Relaxed surfaces of PdAg2 (I4/mmm)

Miller indices refer to the conventional cell with roughly a = 2.8 Å, c = 12.1 Å. A slab's termination, or an adsorbate's site, needn't be the most stable one. Unless it was free, the lattice is the bulk crystal's, which may come from another functional.

A (001) slab (4 Ag and 2 Pd atoms), relaxed in r2SCAN:
6
Lattice="2.8774 0 0 0 2.8774 0 0 0 24.2243" pbc="T T F"
Ag 0 0 7.231
Pd 1.439 1.439 9.143
Ag 0 0 11.087
Ag 1.439 1.439 13.137
Pd 0 0 15.081
Ag 1.439 1.439 16.994

A (001) slab with O added as an adsorbate (20 Ag, 1 O and 10 Pd atoms), relaxed in r2SCAN with the first 15 atoms held:
31
Lattice="2.8774 5.7548 0 -5.7548 2.8774 0 0 0 24.2243" pbc="T T F"
Ag 0 0 5.981
Ag -2.877 2.877 5.981
Ag 0 2.877 5.981
Ag -2.877 5.755 5.981
Ag 0 5.755 5.981
Pd -1.439 1.439 7.893
Pd -4.316 4.316 7.893
Pd -1.439 4.316 7.893
Pd 1.439 4.316 7.893
Pd -1.439 7.193 7.893
Ag 0 0 9.837
Ag -2.877 2.877 9.837
Ag 0 2.877 9.837
Ag -2.877 5.755 9.837
Ag 0 5.755 9.837
Ag -1.439 1.439 11.901
Ag -4.322 4.313 11.887
Ag -1.436 4.31 11.887
Ag 1.436 4.322 11.887
Ag -1.433 7.196 11.887
Pd -5.743 2.893 13.848
Pd -2.889 2.862 13.848
Pd -0.015 2.889 13.848
Pd 0.015 5.743 13.848
Pd -2.877 5.755 13.763
Ag -1.439 1.439 15.747
Ag -4.339 4.311 15.791
Ag -1.434 4.293 15.791
Ag 1.434 4.339 15.791
Ag -1.415 7.199 15.791
O -2.877 5.755 16.667

A (001) slab with OH added as an adsorbate (20 Ag, 1 H, 1 O and 10 Pd atoms), relaxed in r2SCAN with the first 15 atoms held:
32
Lattice="2.8774 5.7548 0 -5.7548 2.8774 0 0 0 24.2243" pbc="T T F"
Ag 0 0 5.981
Ag -2.877 2.877 5.981
Ag 0 2.877 5.981
Ag -2.877 5.755 5.981
Ag 0 5.755 5.981
Pd -1.439 1.439 7.893
Pd -4.316 4.316 7.893
Pd -1.439 4.316 7.893
Pd 1.439 4.316 7.893
Pd -1.439 7.193 7.893
Ag 0 0 9.837
Ag -2.877 2.877 9.837
Ag 0 2.877 9.837
Ag -2.877 5.755 9.837
Ag 0 5.755 9.837
Ag -1.437 1.432 11.886
Ag -4.316 4.326 11.887
Ag -1.429 4.318 11.886
Ag 1.44 4.318 11.903
Ag -1.446 7.195 11.887
Pd 0.004 0.017 13.844
Pd -2.875 2.879 13.783
Pd -0.002 2.865 13.843
Pd -2.862 5.753 13.843
Pd -0.014 5.759 13.844
Ag 1.442 4.317 15.73
Ag -1.421 1.404 15.786
Ag -1.401 4.336 15.787
Ag -4.329 4.353 15.785
Ag -1.471 7.183 15.784
O -2.861 2.882 17.021
H -2.851 2.883 17.986

A (001) slab with OH added as an adsorbate (20 Ag, 1 H, 1 O and 10 Pd atoms), relaxed in r2SCAN with the first 15 atoms held:
32
Lattice="2.8774 5.7548 0 -5.7548 2.8774 0 0 0 24.2243" pbc="T T F"
Ag 0 0 5.981
Ag -2.877 2.877 5.981
Ag 0 2.877 5.981
Ag -2.877 5.755 5.981
Ag 0 5.755 5.981
Pd -1.439 1.439 7.893
Pd -4.316 4.316 7.893
Pd -1.439 4.316 7.893
Pd 1.439 4.316 7.893
Pd -1.439 7.193 7.893
Ag 0 0 9.837
Ag -2.877 2.877 9.837
Ag 0 2.877 9.837
Ag -2.877 5.755 9.837
Ag 0 5.755 9.837
Ag -1.436 1.445 11.894
Ag -4.319 4.313 11.879
Ag -1.439 4.316 11.901
Ag 1.442 4.319 11.879
Ag -1.441 7.187 11.894
Pd 0 0 13.835
Pd -2.897 2.891 13.827
Pd 0.031 2.875 13.831
Pd 0.02 5.741 13.827
Pd -2.908 5.757 13.831
Ag -1.454 1.482 15.726
Ag -1.439 4.316 15.72
Ag -1.423 7.15 15.726
Ag -4.327 4.184 15.841
Ag 1.45 4.448 15.841
O 1.439 2.877 17.342
H 1.439 2.877 18.301
